Relaxed structures: P63/mmc GaS(0001) on Pn-3m Cu2O(111)

3 cells of GaS(0001) on 1 of Cu2O(111), with [01-10] along [10-1]; the film is strained by −3.3% and −3.3% in the plane and +2.1% along its normal. The learned potential PET-MAD placed the film on the substrate, for up to three pairs of terminations. DFT then relaxed up to 6 Å on each side of the interface, with the rest of the substrate held and the rest of the film rigid, and the same atoms of each slab alone.

The interface (36 Cu, 18 Ga, 18 O and 18 S atoms), relaxed in r2SCAN+rVV10:
90
Lattice="5.996 0 0 -2.998 5.1927 0 0 0 57.6" pbc="T T F"
O 3 1.224 7.236
Cu 1.522 0.423 7.891
Cu 4.491 0.457 7.906
Cu 2.971 2.905 7.901
Cu 0.072 2.359 8.127
O 2.999 4.689 8.391
O -0.015 3.45 9.678
Cu 3.003 4.962 10.228
Cu -1.495 2.601 10.343
Cu -0.007 5.174 10.256
Cu 1.473 2.615 10.358
O 2.986 1.71 10.865
O 0 0 12.062
Cu 0 1.731 12.674
Cu 2.998 1.731 12.674
Cu -1.499 4.327 12.674
Cu 1.499 4.327 12.674
O 0 3.462 13.286
O 2.998 1.731 14.51
Cu 1.499 0.865 15.122
Cu 4.497 0.865 15.122
Cu 0 3.462 15.122
Cu 2.998 3.462 15.122
O 0 0 15.734
O 0 3.462 16.958
Cu 0 0 17.569
Cu 2.998 0 17.569
Cu -1.499 2.596 17.569
Cu 1.499 2.596 17.569
O 2.998 1.731 18.181
O 0 0 19.405
Cu 0 1.731 20.017
Cu 2.998 1.731 20.017
Cu -1.499 4.327 20.017
Cu 1.499 4.327 20.017
O 0 3.462 20.629
O 2.998 1.731 21.853
Cu 1.499 0.865 22.465
Cu 4.497 0.865 22.465
Cu 0 3.462 22.465
Cu 2.998 3.462 22.465
O 0 0 23.034
O -0.015 3.469 24.289
Cu 2.973 0.036 24.924
Cu 1.512 2.603 24.935
Cu 4.443 2.59 24.9
Cu 2.981 5.191 24.855
O 2.976 1.736 25.691
O 5.966 0.021 26.683
Cu 0.029 1.809 27.035
Cu -1.516 4.278 27.064
Cu 1.399 4.366 27.073
Cu 3.561 1.812 27.543
O -0.046 3.478 27.686
S 4.115 1.855 29.767
S 1.171 0.116 29.863
S 1.22 3.599 29.987
Ga 3.156 0.147 31.019
Ga 0.153 1.844 30.977
Ga 3.212 3.587 31.056
Ga 0.143 1.859 33.432
Ga 3.157 0.145 33.451
Ga 3.176 3.59 33.468
S 1.16 0.133 34.579
S 4.158 1.864 34.579
S 1.16 3.595 34.579
S 3.168 0.1 37.815
S 0.17 1.831 37.815
S 3.168 3.561 37.815
Ga 1.17 0.1 38.94
Ga 4.168 1.831 38.94
Ga 1.17 3.562 38.94
Ga 1.16 0.092 41.369
Ga 4.158 1.823 41.369
Ga 1.16 3.554 41.369
S 3.159 0.092 42.496
S 0.161 1.823 42.496
S 3.159 3.554 42.496
S 1.161 0.137 45.695
S 4.159 1.868 45.695
S 1.161 3.599 45.695
Ga 3.157 0.133 46.824
Ga 0.159 1.864 46.824
Ga 3.157 3.595 46.824
Ga 3.161 0.137 49.269
Ga 0.163 1.868 49.269
Ga 3.161 3.599 49.269
S 1.162 0.136 50.393
S 4.16 1.867 50.393
S 1.162 3.598 50.393

The strained slab of P63/mmc GaS(0001) alone (18 Ga and 18 S atoms), relaxed in r2SCAN+rVV10:
36
Lattice="5.996 0 0 -2.998 5.1927 0 0 0 33.6" pbc="T T F"
S 1.147 0.135 6.553
S 4.146 1.868 6.552
S 1.146 3.599 6.553
Ga 3.146 0.139 7.68
Ga 0.149 1.867 7.68
Ga 3.146 3.598 7.68
Ga 3.15 0.141 10.111
Ga 0.153 1.873 10.11
Ga 3.15 3.603 10.111
S 1.152 0.141 11.241
S 4.15 1.872 11.241
S 1.152 3.603 11.241
S 3.16 0.108 14.476
S 0.162 1.839 14.476
S 3.16 3.57 14.476
Ga 1.161 0.108 15.602
Ga 4.159 1.839 15.602
Ga 1.161 3.57 15.602
Ga 1.152 0.1 18.031
Ga 4.15 1.831 18.031
Ga 1.152 3.562 18.031
S 3.151 0.1 19.158
S 0.153 1.831 19.158
S 3.151 3.562 19.158
S 1.152 0.145 22.357
S 4.15 1.876 22.357
S 1.152 3.607 22.357
Ga 3.149 0.141 23.485
Ga 0.151 1.872 23.485
Ga 3.149 3.603 23.485
Ga 3.153 0.145 25.931
Ga 0.155 1.876 25.931
Ga 3.153 3.607 25.931
S 1.154 0.144 27.055
S 4.152 1.875 27.055
S 1.154 3.606 27.055
